Relaxed surfaces of LiInMg2F8 (P2/c)

Miller indices refer to the conventional cell with roughly a = 4.7 Å, b = 11.8 Å, c = 4.9 Å, beta = 90.3°. A slab's termination, or an adsorbate's site, needn't be the most stable one. Unless it was free, the lattice is the bulk crystal's, which may come from another functional.

A (010) slab (16 F, 2 In, 2 Li and 4 Mg atoms), relaxed in r2SCAN:
24
Lattice="4.5974 0 0 0.0682 4.9526 0 0 0 24.775" pbc="T T F"
F 1.217 2.639 7.173
F 3.483 4.79 7.173
Li 0.017 1.238 7.411
In 2.35 3.714 8.435
F 0.999 0.36 8.842
F 3.632 2.117 8.842
F 1.296 2.856 10.197
F 3.404 4.573 10.197
Mg 0.017 1.238 10.323
Mg 2.35 3.714 11.618
F 1.206 0.419 11.715
F 3.426 2.057 11.715
F 1.24 2.895 13.06
F 3.46 4.533 13.06
Mg 2.316 1.238 13.157
Mg 0.051 3.714 14.452
F 1.262 0.379 14.578
F 3.37 2.097 14.578
F 1.033 2.836 15.933
F 3.667 4.593 15.933
In 2.316 1.238 16.34
Li 0.051 3.714 17.364
F 1.182 0.163 17.602
F 3.449 2.313 17.602

A (111) slab (64 F, 8 In, 8 Li and 16 Mg atoms), relaxed in r2SCAN:
96
Lattice="6.7114 0 0 3.1027 12.2045 0 0 0 27.1425" pbc="T T F"
F 2.614 2.161 7.228
F 8.82 10.27 7.276
F 3.853 5.442 7.627
F 6.007 1.135 7.694
F 6.597 8.634 7.834
Li 7.317 2.47 7.965
Mg 8.462 8.638 8.186
In 3.652 3.502 8.341
F 1.598 4.167 8.337
F 3.774 8.36 8.351
F 5.762 3.873 8.487
Mg 5.29 9.753 8.621
F 6.631 11.3 8.622
In 8.708 11.69 8.785
F 8.395 6.781 8.87
F 4.083 11.244 8.894
Mg 7.009 5.304 9.102
Mg 3.66 6.551 9.197
Li 2.364 0.538 9.261
F 3.819 1.844 9.519
F 5.62 6.564 9.644
F 1.009 1.87 9.742
F 8.542 9.593 9.867
F 3.618 4.793 10.192
F 5.616 9.305 10.514
F 5.552 0.175 10.698
F 7.431 4.613 10.894
F 3.536 7.554 10.971
F 2.643 0.034 11.085
Li 4.089 1.375 11.29
Mg 5.474 7.538 11.38
In 0.684 2.528 11.643
F 5.364 2.974 11.575
F 7.453 7.37 11.628
Mg 8.875 8.845 11.706
F 2.719 2.841 11.933
F 3.52 10.277 11.982
Mg 4 4.315 12.137
F 5.386 5.768 12.268
F 7.588 10.198 12.349
In 5.554 10.616 12.277
Li 8.943 11.737 12.504
Mg 7.333 5.608 12.586
F 0.539 0.862 12.757
F 2.588 5.584 12.865
F 4.427 0.766 13.037
F 5.439 8.544 13.078
F 7.286 3.837 13.45
F 2.528 8.368 13.692
F 4.375 3.66 14.064
F 5.387 11.439 14.105
F 7.226 6.62 14.278
F 9.275 11.342 14.385
Li 0.871 0.467 14.639
Mg 2.481 6.596 14.557
F 2.226 2.007 14.793
In 4.26 1.589 14.865
F 4.428 6.437 14.875
Mg 5.814 7.889 15.006
F 6.294 1.928 15.16
F 7.095 9.363 15.209
Mg 0.939 3.359 15.436
F 2.361 4.835 15.514
In 9.13 9.676 15.499
F 4.45 9.23 15.567
Mg 4.34 4.667 15.762
Li 5.725 10.829 15.852
F 7.171 12.171 16.057
F 6.278 4.65 16.171
F 2.383 7.591 16.248
F 4.262 12.03 16.444
F 4.198 2.899 16.629
F 6.196 7.411 16.95
F 1.272 2.611 17.275
F 8.805 10.335 17.4
F 4.194 5.641 17.499
F 5.995 10.361 17.623
Mg 6.154 5.654 17.945
Li 7.45 11.666 17.882
Mg 2.805 6.9 18.041
F 5.731 0.96 18.248
F 1.419 5.424 18.272
In 1.106 0.515 18.357
F 3.183 0.905 18.521
Mg 4.524 2.452 18.522
F 4.052 8.331 18.655
F 6.04 3.845 18.791
F 8.216 8.038 18.806
In 6.162 8.702 18.801
Mg 1.352 3.566 18.957
Li 2.497 9.735 19.178
F 3.217 3.571 19.309
F 3.807 11.07 19.448
F 5.961 6.763 19.516
F 0.994 1.934 19.867
F 7.2 10.044 19.914

A (22-1) slab (96 F, 12 In, 12 Li and 24 Mg atoms), relaxed in r2SCAN:
144
Lattice="10.9782 0 0 -1.9824 12.4357 0 0 0 26.0042" pbc="T T F"
F 5.851 3.383 6.61
F 3.935 0.155 7.094
F -0.563 8.433 7.066
F 2.267 6.238 7.165
Mg 0.793 7.304 7.672
F 5.554 11.868 7.662
Li 2.274 0.653 7.769
F 7.824 7.469 7.793
F 4.081 9.89 7.782
F -0.838 11.754 8.045
In 3.446 11.798 8.148
F -0.4 4.142 8.235
Mg 3.718 5.623 8.163
F 5.643 5.575 8.248
F 8.372 2.37 8.263
In 6.751 3.559 8.316
Mg 5.934 10.056 8.449
Mg 9.244 8.44 8.595
F 7.887 10.068 8.647
Li 10.286 2.398 8.698
F 3.351 3.864 8.659
F 1.764 8.516 8.684
F 6 1.214 8.873
F 1.267 1.936 8.865
F -0.543 6.812 9.027
Li 8.001 0.734 9.148
F 5.668 8.269 9.23
F 8.037 5.047 9.274
Mg 6.955 6.716 9.276
F 9.811 0.51 9.435
F 2.017 11.207 9.557
Mg 10.104 5.045 9.803
F 3.467 6.598 9.815
F -0.6 9.621 9.793
In -1.803 11.456 9.793
F 5.289 11.113 9.992
F 5.849 3.516 10.141
In 2.301 3.025 10.25
F 1.216 4.875 10.273
Mg 1.421 9.411 10.29
F 3.707 1.575 10.422
F 8.169 7.878 10.365
F 9.857 3.249 10.61
Li 5.608 1.611 10.781
Mg 4.672 7.791 10.848
F 3.436 9.323 10.839
F 7.543 1.446 10.94
F 5.901 6.227 10.923
F 1.499 0.03 10.976
F 1.212 7.592 11.233
Li 1.406 12.301 11.265
F 3.594 4.441 11.418
Mg 2.39 6.004 11.369
F 8.19 10.559 11.415
F 3.311 12.329 11.63
F 9.912 5.919 11.67
Mg 5.621 4.461 11.825
F 5.884 9.002 11.842
In 4.587 10.784 11.944
F 1.095 10.393 11.974
F 1.405 2.751 12.109
Mg 7.929 8.733 12.148
In 8.854 2.346 12.192
F 7.646 4.186 12.167
F 10.216 0.877 12.399
F 3.645 7.135 12.411
F 5.346 2.614 12.491
F -1.059 8.678 12.638
Li 1.113 0.822 12.755
Mg 0.121 7.094 12.772
F 3.007 0.631 13.043
F 1.333 5.506 12.953
F 5.988 11.805 12.961
F 7.662 6.93 13.052
Mg 8.875 5.342 13.232
Li 7.883 11.614 13.249
F 10.054 3.758 13.366
F 3.65 9.822 13.513
F 5.35 5.301 13.593
F -1.22 11.558 13.605
F 1.35 8.25 13.837
In 0.142 10.089 13.813
Mg 1.067 3.703 13.856
F 7.591 9.685 13.895
F 7.901 2.043 14.03
In 4.409 1.651 14.06
F 3.112 3.434 14.162
Mg 3.375 7.974 14.179
F -0.917 6.516 14.334
F 5.685 0.106 14.374
F 0.806 1.876 14.589
Mg 6.606 6.432 14.635
F 5.402 7.995 14.586
Li 7.59 0.135 14.739
F 7.784 4.844 14.771
F 7.497 12.405 15.028
F 3.095 6.209 15.082
F 1.452 10.99 15.064
F 5.56 3.113 15.165
Mg 4.323 4.645 15.156
Li 3.387 10.824 15.223
F -0.862 9.187 15.394
F 0.827 4.558 15.639
F 5.288 10.86 15.582
Mg 7.574 3.025 15.714
F 7.779 7.561 15.731
In 6.695 9.411 15.754
F 3.146 8.919 15.863
F 3.706 1.322 16.012
In 10.798 0.979 16.211
F 9.595 2.814 16.211
F 5.529 5.838 16.189
Mg -1.108 7.391 16.202
F 6.979 1.229 16.447
F -0.816 11.926 16.569
Mg 2.041 5.719 16.728
F 0.958 7.389 16.731
F 3.328 4.167 16.774
Li 0.995 11.701 16.856
F 9.539 5.623 16.977
F 7.728 10.499 17.139
F 2.995 11.222 17.131
F 7.232 3.92 17.32
F 5.645 8.572 17.345
Li -1.291 10.037 17.306
F 1.108 2.368 17.357
Mg -0.248 3.996 17.409
Mg 3.062 2.38 17.556
In 2.244 8.876 17.688
F 0.624 10.066 17.741
Mg 5.278 6.813 17.842
F 3.353 6.861 17.756
F 9.396 8.294 17.769
In 5.55 0.638 17.856
F 9.834 0.682 17.959
F 4.915 2.546 18.223
F 1.171 4.967 18.212
Li 6.722 11.783 18.235
F 3.442 0.568 18.342
Mg 8.202 5.131 18.332
F 6.729 6.198 18.839
F 9.559 4.003 18.938
F 5.061 12.281 18.91
F 3.144 9.052 19.395

A (011) slab (48 F, 6 In, 6 Li and 12 Mg atoms), relaxed in r2SCAN:
72
Lattice="4.5974 0 0 0.0682 12.7267 0 0 0 27.7809" pbc="T T F"
F 0.963 4.49 7.221
F 1.147 9.418 7.491
F 3.399 7.433 7.559
Mg 4.509 5.938 7.799
Li 0.115 10.991 8.01
F 3.629 12.481 8.038
F 1.389 1.609 8.118
Mg 1.981 3.341 8.431
F 3.196 4.882 8.677
In 2.271 8.622 8.94
F 1.199 6.702 8.964
F 3.707 9.969 9.242
F 1.257 11.424 9.403
In 2.35 0.386 9.543
F 3.31 2.405 9.692
F 1.059 4.082 9.985
Mg 2.264 5.645 10.26
F 3.393 7.251 10.356
F 1.11 8.835 10.646
Li 4.653 10.695 10.748
F 1.035 1.349 10.929
F 3.555 12.273 11.017
Mg 4.546 2.963 11.237
F 3.364 4.607 11.5
F 1.198 6.216 11.783
Mg 4.613 7.843 11.948
F 3.572 9.493 12.144
F 1.097 11.288 12.191
Li 4.581 0.174 12.436
F 3.55 1.959 12.586
F 1.237 3.528 12.808
Mg 2.305 5.168 13.073
F 3.416 6.831 13.217
F 1.269 8.551 13.424
In 2.351 10.477 13.531
F 1.081 0.703 13.912
F 3.584 12.023 13.869
In 2.315 2.25 14.25
F 3.397 4.175 14.357
F 1.25 5.896 14.564
Mg 2.361 7.559 14.708
F 3.429 9.199 14.973
F 1.115 10.767 15.195
Li 0.085 12.553 15.345
F 3.569 1.439 15.59
F 1.093 3.234 15.637
Mg 0.052 4.883 15.833
F 3.468 6.51 15.997
F 1.302 8.12 16.281
Mg 0.12 9.764 16.544
F 1.11 0.453 16.764
F 3.631 11.378 16.852
Li 0.012 2.032 17.033
F 3.555 3.892 17.135
F 1.272 5.475 17.425
Mg 2.402 7.082 17.521
F 3.607 8.645 17.796
F 1.356 10.322 18.088
In 2.315 12.341 18.238
F 3.408 1.302 18.378
F 0.959 2.758 18.539
In 2.394 4.105 18.841
F 3.466 6.024 18.817
F 1.47 7.845 19.103
Mg 2.685 9.386 19.35
F 1.036 0.246 19.743
F 3.277 11.118 19.663
Li 4.551 1.735 19.771
Mg 0.157 6.789 19.982
F 1.267 5.293 20.222
F 3.518 3.308 20.29
F 3.702 8.237 20.56

A (12-2) slab (96 F, 12 In, 12 Li and 24 Mg atoms), relaxed in r2SCAN:
144
Lattice="10.5039 0 0 2.3952 12.4994 0 0 0 26.64" pbc="T T F"
F 10.529 5.641 7.017
F 9.189 0.695 7.102
F 6.085 0.698 7.241
F 7.761 5.783 7.224
F 10.014 8.715 7.481
Mg 9.208 6.954 7.567
Mg 10.772 4.012 7.926
F 3.815 2.174 8.022
Li 12.155 11.528 8.047
In 7.666 1.514 8.091
F 8.948 3.403 8.131
Li 4.418 0.492 8.187
F 0.966 2.296 8.17
F 7.741 8.239 8.318
F 5.257 9.456 8.296
F 6.463 3.265 8.573
F 2.02 9.796 8.646
F 10.304 11.522 8.667
Mg 7.701 4.789 8.843
In 8.995 9.947 8.8
F 3.99 4.928 8.868
F 7.428 11.156 8.878
F 5.153 12.399 9.013
Mg 5.893 7.918 9.067
F 1.289 4.82 9.342
Mg 4.56 3.16 9.408
F 9.269 6.131 9.371
Mg 2.756 6.106 9.611
F 6.454 6.104 9.65
Li 5.622 10.698 9.615
F 12.74 12.438 9.594
F 3.938 7.613 9.675
In 1.45 1.167 9.847
F 5.227 1.358 10.112
F 8.128 1.427 10.062
F 11.817 7.394 10.151
F 2.747 2.785 10.426
F 9.489 8.827 10.428
In 2.586 9.18 10.49
Li 11.141 12.069 10.617
F 6.454 8.843 10.659
F 10.552 2.686 10.75
F 7.993 4.162 10.76
F 4.115 10.463 10.789
Mg 9.936 7.007 11.055
F 9.3 11.557 11.141
Mg 1.45 4.034 11.15
F 5.325 4.023 11.16
F 11.606 10.35 11.286
F 2.798 5.456 11.441
Mg 6.667 5.453 11.499
Mg 8.699 2.476 11.627
F 6.339 11.544 11.613
F 10.581 5.295 11.804
F 8.02 6.859 11.82
In 5.471 0.314 11.887
F 1.705 0.701 11.893
Li 9.95 9.904 12.109
F 9.191 0.638 12.229
F 5.342 6.729 12.245
F 6.814 2.012 12.331
F 2.935 8.147 12.304
Li 4.654 11.227 12.459
F 4.12 1.841 12.731
F 10.431 8.007 12.707
In 6.676 8.42 12.663
F 8.225 9.688 12.904
Mg 5.448 3.281 12.956
F 1.572 3.388 12.975
Mg 3.462 6.409 13.067
F 9.365 3.31 13.324
F 6.852 4.678 13.316
F 5.148 9.549 13.313
F 2.96 10.939 13.327
Mg 2.252 1.58 13.573
F 4.142 4.601 13.665
Mg 10.769 4.707 13.684
F 10.388 10.8 13.735
F 1.593 6.148 13.909
F 8.182 12.481 13.933
In 11.937 12.068 13.977
Li 3.454 9.261 14.181
F 9.404 5.976 14.309
F 5.174 12.341 14.336
F 0.372 1.259 14.395
F 7.026 7.351 14.411
Li 8.663 10.583 14.531
F 4.009 7.287 14.747
F 8.197 1.13 14.82
F 5.636 2.693 14.836
In 10.746 7.674 14.752
Mg 7.519 5.512 15.013
F 1.77 8.944 15.027
Mg 9.55 2.536 15.141
F 2.916 2.533 15.199
F 7.006 10.138 15.354
Mg 4.264 3.954 15.49
F 10.892 3.965 15.48
F 9.313 8.93 15.499
Mg 6.282 0.981 15.585
F 8.224 3.826 15.88
F 5.665 5.302 15.89
F 3.994 10.024 15.851
Li 7.472 8.419 16.023
F 12.159 11.645 15.981
F 2.967 5.203 16.214
In 5.523 11.308 16.15
F 9.124 11.661 16.212
F 4.401 0.595 16.489
F 10.99 6.631 16.528
F 8.09 6.562 16.578
In 4.263 6.821 16.793
F 1.775 0.375 16.965
Mg 2.957 1.882 17.029
F 9.763 1.884 16.99
F 5.873 8.05 17.046
Li 2.487 9.79 17.025
Mg 1.154 4.828 17.231
F 6.948 1.858 17.269
F 4.425 3.168 17.298
Mg 10.325 0.07 17.573
F 2.955 8.089 17.627
F 1.723 3.06 17.772
Mg 8.516 3.199 17.797
F 11.185 9.331 17.762
In 9.618 10.541 17.84
F 8.308 8.966 17.973
F 6.088 10.692 17.994
F 9.755 4.724 18.067
F 2.852 11.032 18.344
F 10.872 12.249 18.322
F 7.269 4.585 18.509
F 4.748 5.693 18.47
In 8.552 6.475 18.549
Li 11.8 7.496 18.453
F 1.899 5.814 18.618
Li 6.457 8.96 18.593
Mg 5.445 3.976 18.714
Mg 7.009 1.034 19.073
F 8.598 11.773 19.159
F 8.456 2.205 19.416
F 10.133 7.29 19.399
F 7.028 7.293 19.538
F 5.688 2.347 19.623

A (001) slab (48 F, 6 In, 6 Li and 12 Mg atoms), relaxed in r2SCAN:
72
Lattice="4.5974 0 0 0 11.7235 0 0 0 28.5723" pbc="T T F"
F 1.375 11.035 6.997
F 1.664 8.141 7.124
F 0.809 2.382 7.207
F 0.973 5.283 7.373
Li 0.451 0.736 7.781
Mg 2.165 6.558 8.056
Mg 0.095 3.774 8.182
In 2.28 9.771 8.224
F 3.787 10.976 8.735
F 3.323 5.179 8.853
F 3.435 8.016 8.915
F 3.528 2.405 9
F 1.256 0.537 9.562
F 1.227 3.695 9.836
F 1.228 6.582 9.797
F 1.077 9.392 9.834
Li 0.058 11.045 10.503
In 2.312 1.951 10.575
Mg 2.343 5.117 10.576
Mg 0.005 7.935 10.608
F 3.582 0.626 11.424
F 3.392 3.692 11.449
F 3.429 6.547 11.41
F 3.557 9.427 11.377
F 1.128 11.09 12.107
F 1.081 2.283 12.219
F 1.25 5.183 12.242
F 1.262 8.049 12.238
Li 0.05 0.705 13.034
Mg 0.057 3.769 13.047
In 2.345 9.787 13.046
Mg 2.346 6.62 13.059
F 3.622 2.298 13.882
F 3.462 5.181 13.866
F 3.42 8.058 13.884
F 3.581 11.087 13.961
F 1.153 0.637 14.611
F 1.314 3.665 14.688
F 1.272 6.542 14.707
F 1.112 9.425 14.69
In 2.389 1.937 15.527
Mg 2.388 5.103 15.513
Mg 0.079 7.954 15.526
Li 0.086 11.019 15.538
F 3.471 3.674 16.335
F 3.484 6.541 16.33
F 3.653 9.441 16.353
F 3.606 0.634 16.465
F 1.342 8.031 17.123
F 1.151 11.097 17.148
F 1.177 2.296 17.196
F 1.305 5.177 17.162
Mg 0.131 3.788 17.965
Mg 2.391 6.606 17.996
In 2.422 9.772 17.997
Li 0.079 0.679 18.07
F 3.656 2.331 18.739
F 3.506 8.028 18.737
F 3.506 5.142 18.775
F 3.478 11.186 19.01
F 1.205 9.318 19.573
F 1.299 3.707 19.657
F 1.411 6.545 19.719
F 0.946 0.747 19.838
In 2.454 1.953 20.348
Mg 0.041 7.95 20.39
Mg 2.568 5.165 20.516
Li 4.282 10.988 20.792
F 3.761 6.44 21.199
F 3.07 3.583 21.449
F 3.924 9.342 21.365
F 3.358 0.689 21.576

A (130) slab (64 F, 8 In, 8 Li and 16 Mg atoms), relaxed in r2SCAN:
96
Lattice="4.953 0 0 -0.1898 18.1006 0 0 0 25.7308" pbc="T T F"
F 2.335 9.051 7.082
F 2.903 4.842 7.162
F 0.148 16.514 7.287
F 4.494 13.816 7.491
F 2.332 2.004 7.693
F 0.163 11.204 7.809
Li 3.835 6.325 7.851
Mg 3.67 15.454 7.908
F 4.643 8.171 8.115
In 1.511 3.844 8.226
F 0.482 5.591 8.199
F 2.765 17.284 8.206
In 3.606 9.921 8.354
Mg 0.955 12.899 8.382
F 1.94 14.715 8.434
Li 1.412 7.786 8.527
Mg 3.725 1.001 8.598
F 4.757 2.686 8.576
F 2.656 11.919 8.927
Mg 1.103 16.521 8.93
F 0.425 0.164 9.407
F 2.774 6.683 9.406
F 2.019 9.319 9.613
F 4.429 15.634 9.729
F 2.178 3.934 10.139
F 0.224 12.947 10.186
F 2.9 1.252 10.334
F 4.428 10.344 10.357
F 1.946 16.664 10.737
F 0.258 7.738 10.849
Mg 3.517 12.046 10.757
Li 3.67 3.083 10.909
F 4.563 4.793 11.076
F 2.71 13.834 11.166
In 3.579 6.551 11.28
Mg 1.09 9.452 11.301
In 1.248 0.475 11.383
F 0.306 2.264 11.51
Mg 3.566 15.65 11.536
F 1.896 11.293 11.567
Li 1.178 3.999 11.83
F 2.743 8.434 12.014
Mg 1.065 13.055 11.976
F 4.39 17.403 11.977
F 2.001 5.787 12.411
F 0.24 14.784 12.408
F 2.73 3.102 12.557
F 4.372 12.145 12.58
F 2.16 0.4 13.173
F 0.328 9.458 13.151
F 4.46 6.819 13.322
F 2.699 15.816 13.32
F 1.957 13.169 13.717
F 0.31 4.201 13.754
Mg 3.635 8.548 13.755
Li 3.522 17.604 13.901
F 4.584 1.238 14.221
Mg 1.133 5.953 14.195
F 2.804 10.31 14.164
In 3.642 3.028 14.348
Mg 3.61 12.151 14.429
In 1.121 15.052 14.451
F 1.99 7.769 14.565
F 0.137 16.81 14.655
Li 1.22 0.419 14.822
F 4.442 13.865 14.882
F 2.754 4.939 14.994
Mg 1.183 9.558 14.974
F 1.99 2.25 15.396
F 0.271 11.26 15.374
F 4.476 8.656 15.545
F 2.522 17.669 15.592
F 0.271 5.969 16.002
F 2.681 12.284 16.118
F 4.465 3.339 16.324
F 1.926 14.92 16.325
Mg 3.597 5.083 16.801
F 2.044 9.684 16.804
Mg 1.165 2.502 17.133
F 0.133 0.817 17.154
Li 3.288 13.817 17.204
F 2.76 6.888 17.297
Mg 3.745 8.704 17.349
In 1.094 11.682 17.377
F 1.935 4.32 17.525
F 4.218 16.012 17.532
In 3.189 17.759 17.505
F 0.057 13.433 17.616
Mg 1.03 6.149 17.823
F 4.537 10.399 17.921
Li 0.865 15.278 17.88
F 2.558 1.499 18.038
F 0.206 7.787 18.24
F 4.552 5.09 18.444
F 2.365 12.552 18.649
F 1.797 16.761 18.569

A (110) slab (48 F, 6 In, 6 Li and 12 Mg atoms), relaxed in r2SCAN:
72
Lattice="4.953 0 0 -0.0633 12.5926 0 0 0 26.5214" pbc="T T F"
F 4.057 10.145 6.675
F 3.429 3.925 7.148
Li 4.077 11.861 7.193
F 2.694 0.445 7.332
F 0.181 0.911 7.581
F 0.299 6.088 7.802
Mg 3.741 8.843 7.915
In 3.634 2.131 8.118
F 2.832 7.163 8.157
Mg 3.694 5.321 8.528
Li 1.473 0.398 8.826
F 1.77 2.58 8.834
F 0.469 8.633 8.827
F 2.888 9.952 9.185
Mg 1.209 6.836 9.287
F 4.453 3.671 9.428
F 0.503 11.498 9.417
F 2.078 5.121 9.702
F 3.168 0.693 9.879
F 4.495 6.466 10.281
In 1.232 9.903 10.419
Mg 1.217 3.463 10.45
F 2.073 7.883 10.772
F 0.51 1.683 10.923
F 2.88 2.941 11.52
F 4.563 9.139 11.473
In 3.752 0.961 11.833
Mg 3.722 7.364 11.86
F 0.44 4.374 12.023
F 2.171 10.841 11.954
F 4.616 11.862 12.419
F 2.908 5.642 12.488
Mg 3.746 3.907 12.991
Li 3.711 10.237 12.998
F 0.415 7.049 13.059
F 2.167 0.807 13.172
F 2.849 8.429 13.349
F 4.602 2.188 13.462
Mg 1.271 5.329 13.531
Li 1.242 11.592 13.524
F 2.108 3.594 14.034
F 0.337 9.967 14.102
F 4.576 4.862 14.499
F 2.782 10.988 14.567
Mg 1.294 1.873 14.661
In 1.264 8.276 14.688
F 0.453 0.097 15.048
F 2.136 6.296 15.001
F 4.507 7.554 15.598
F 2.944 1.354 15.749
Mg 3.799 5.773 16.071
In 3.721 11.926 16.103
F 0.521 2.77 16.241
F 1.849 8.544 16.643
F 2.938 4.115 16.819
F 0.563 5.565 17.093
F 4.45 10.331 17.104
Mg 3.808 2.401 17.234
F 2.065 11.877 17.337
F 4.548 0.603 17.695
F 3.246 6.657 17.688
Li 3.544 8.838 17.695
Mg 1.323 3.916 17.994
F 2.184 2.074 18.364
In 1.383 7.105 18.403
Mg 1.275 0.393 18.607
F 4.718 3.148 18.719
F 4.835 8.325 18.941
F 2.322 8.791 19.19
Li 0.876 9.968 19.328
F 1.588 5.311 19.373
F 0.896 11.684 19.846
